Relaxed point defects in CuGa3As2Te2 (P-4m2)

Each is one defect in a periodic cell, named by the atoms that it adds and removes. Nearby atoms may have rearranged, and its site needn't be the most stable one. Unless it was free, the lattice is the bulk crystal's, which may come from another functional.

One interstitial Zn atom (As16Cu8Ga24Te16Zn, charge +2), loosely relaxed in HSE06:
65
Lattice="8.1959 8.1959 0 -8.1959 8.1959 0 0 0 11.7329" pbc="T T T"
Cu 0.013 8.211 0.005
Cu 0.017 12.283 0.003
Zn 0.042 2.053 1.309
Te -2.074 4.071 1.509
Te 2.134 4.059 1.508
Te -6.064 8.238 1.508
Te -2.032 8.196 1.487
Te 2.081 8.202 1.488
Te 6.12 8.224 1.507
Te -2.028 12.294 1.486
Te 2.082 12.292 1.489
Ga -2.018 6.177 3.127
Ga 2.041 6.176 3.118
Ga -2.011 10.246 3.104
Ga 2.04 10.246 3.115
Ga -2.019 14.315 3.124
Ga 2.042 14.318 3.119
Ga -6 10.246 3.232
Ga 6.03 10.245 3.212
As 0.015 2.05 4.447
As -4.087 6.148 4.458
As 0.014 6.145 4.482
As 4.108 6.147 4.456
As 0.011 10.246 4.489
As 0.013 14.346 4.48
As -3.992 10.247 4.56
As 4.028 10.245 4.562
Ga 0.008 4.101 5.85
Ga -8.187 8.194 5.848
Ga -4.11 4.135 5.883
Ga -4.061 8.163 5.881
Ga 0.013 8.197 5.861
Ga 4.089 8.16 5.882
Ga -4.06 12.33 5.881
Ga 0.01 12.295 5.861
As -2.041 4.11 7.223
As 2.062 4.106 7.216
As -6.135 8.19 7.216
As 6.157 8.187 7.223
As -2.019 8.178 7.252
As 2.043 8.184 7.25
As -2.019 12.312 7.254
As 2.039 12.307 7.251
Ga -6.072 10.246 8.546
Ga -2.045 6.137 8.626
Ga 2.041 6.135 8.614
Ga -6.154 6.16 8.616
Ga 6.149 6.159 8.625
Ga -2.03 10.245 8.593
Ga 2.034 10.245 8.601
Ga 6.078 10.246 8.55
Te 0.012 2.051 10.113
Te -4.101 6.147 10.228
Te 4.093 6.147 10.227
Te -4.083 10.246 10.208
Te -0.001 10.247 10.226
Te 4.09 10.246 10.216
Te 0.004 6.157 10.256
Te 0.002 14.339 10.255
Cu 0.009 0.019 11.705
Cu 0.014 4.086 11.704
Cu -4.065 8.203 11.694
Cu 4.087 8.201 11.693
Cu -4.063 12.288 11.695
Cu 4.09 12.289 11.696

One interstitial Zn atom (As16Cu8Ga24Te16Zn, charge +1, atomic moments summing to 0.6 μB), relaxed in HSE06:
65
Lattice="8.1959 8.1959 0 -8.1959 8.1959 0 0 0 11.7329" pbc="T T T"
Cu 0.012 8.204 0
Cu 0.012 12.288 -0.001
Zn 0.034 2.052 1.312
Te -2.073 4.136 1.497
Te 2.12 4.116 1.52
Te -6.076 8.181 1.52
Te -2.027 8.206 1.492
Te 2.075 8.207 1.493
Te 6.122 8.16 1.5
Te -2.026 12.286 1.492
Te 2.073 12.285 1.493
Ga -2.036 6.192 3.137
Ga 2.064 6.189 3.135
Ga -2.004 10.246 3.109
Ga 2.053 10.246 3.115
Ga 6.102 10.247 3.149
Ga -2.036 14.3 3.138
Ga 2.065 14.304 3.134
Ga -6.04 10.246 3.192
As 0.019 2.05 4.47
As -4.084 6.148 4.493
As 4.111 6.148 4.493
As 0.016 6.161 4.489
As -4.014 10.246 4.531
As 0.022 10.246 4.489
As 4.077 10.247 4.514
As 0.017 14.33 4.488
Ga -4.093 4.113 5.873
Ga 0.009 4.104 5.854
Ga -8.186 8.191 5.853
Ga -4.073 8.184 5.882
Ga 0.013 8.203 5.873
Ga 4.103 8.184 5.873
Ga -4.073 12.309 5.882
Ga 0.013 12.288 5.873
As -2.04 4.107 7.225
As 2.059 4.106 7.226
As -6.138 8.19 7.226
As -2.031 8.19 7.247
As 2.059 8.195 7.244
As 6.157 8.189 7.225
As -2.031 12.301 7.247
As 2.059 12.297 7.245
Ga -2.056 6.146 8.609
Ga 2.053 6.146 8.603
Ga -6.143 6.15 8.604
Ga 6.14 6.15 8.609
Ga -6.102 10.246 8.564
Ga -2.042 10.246 8.601
Ga 2.028 10.246 8.607
Ga 6.093 10.246 8.551
Te -0.01 2.051 10.136
Te -4.101 6.148 10.225
Te 4.095 6.147 10.224
Te 0 6.168 10.22
Te -4.092 10.245 10.215
Te -0.008 10.246 10.231
Te 4.088 10.246 10.212
Te 0 14.325 10.221
Cu 0.014 4.131 11.7
Cu -4.074 8.2 11.71
Cu 4.089 8.199 11.704
Cu -4.074 12.29 11.711
Cu 4.088 12.292 11.704
Cu 0.014 16.362 11.701

One interstitial Zn atom (As16Cu8Ga24Te16Zn), relaxed in HSE06:
65
Lattice="8.1959 8.1959 0 -8.1959 8.1959 0 0 0 11.7329" pbc="T T T"
Zn -0.027 2.059 1.322
Te 2.097 4.117 1.531
Te -2.101 4.275 1.466
Te 6.094 8.022 1.461
Te -6.103 8.178 1.533
Te -2.039 8.233 1.501
Te 2.047 8.205 1.512
Te -2.037 12.26 1.501
Te 2.053 12.285 1.51
Ga -1.933 2.047 2.98
Ga -2.071 6.231 3.14
Ga 2.052 6.179 3.148
Ga -1.983 10.246 3.121
Ga 2.098 10.245 3.136
Ga -2.069 14.264 3.137
Ga 2.051 14.31 3.148
Ga -6.078 10.245 3.208
As 4.201 10.246 4.418
As 0.024 2.049 4.534
As -0.007 6.147 4.494
As 4.094 6.141 4.513
As -4.104 6.154 4.515
As -4.016 10.246 4.525
As 0.047 10.245 4.501
As -0.007 14.345 4.495
Ga -4.071 4.08 5.836
Ga 4.126 8.214 5.835
Ga 0.013 4.096 5.883
Ga -8.181 8.2 5.885
Ga -4.075 8.194 5.887
Ga 0.025 8.195 5.869
Ga -4.077 12.298 5.888
Ga 0.024 12.296 5.869
As -2.049 4.108 7.236
As 2.062 4.11 7.239
As -6.131 8.186 7.239
As -2.025 8.19 7.244
As 2.082 8.207 7.226
As 6.148 8.187 7.235
As -2.026 12.3 7.242
As 2.08 12.285 7.226
Ga -6.101 6.139 8.587
Ga -2.048 6.148 8.615
Ga 6.147 6.146 8.615
Ga 2.098 6.157 8.586
Ga -6.125 10.246 8.567
Ga -2.051 10.246 8.597
Ga 2.036 10.246 8.599
Ga 6.091 10.245 8.563
Te -0.02 2.052 10.153
Te 4.104 6.146 10.242
Te -4.093 6.151 10.24
Te 0.028 6.179 10.198
Te -4.106 10.244 10.22
Te -0.011 10.247 10.222
Te 4.082 10.246 10.23
Te 0.025 14.315 10.201
Cu 0.003 4.153 11.707
Cu -4.093 8.207 11.724
Cu -0.007 8.204 11.73
Cu 4.054 8.189 11.713
Cu -4.088 12.284 11.723
Cu -0.002 12.289 11.73
Cu 4.059 12.303 11.712
Cu 0 16.345 11.709
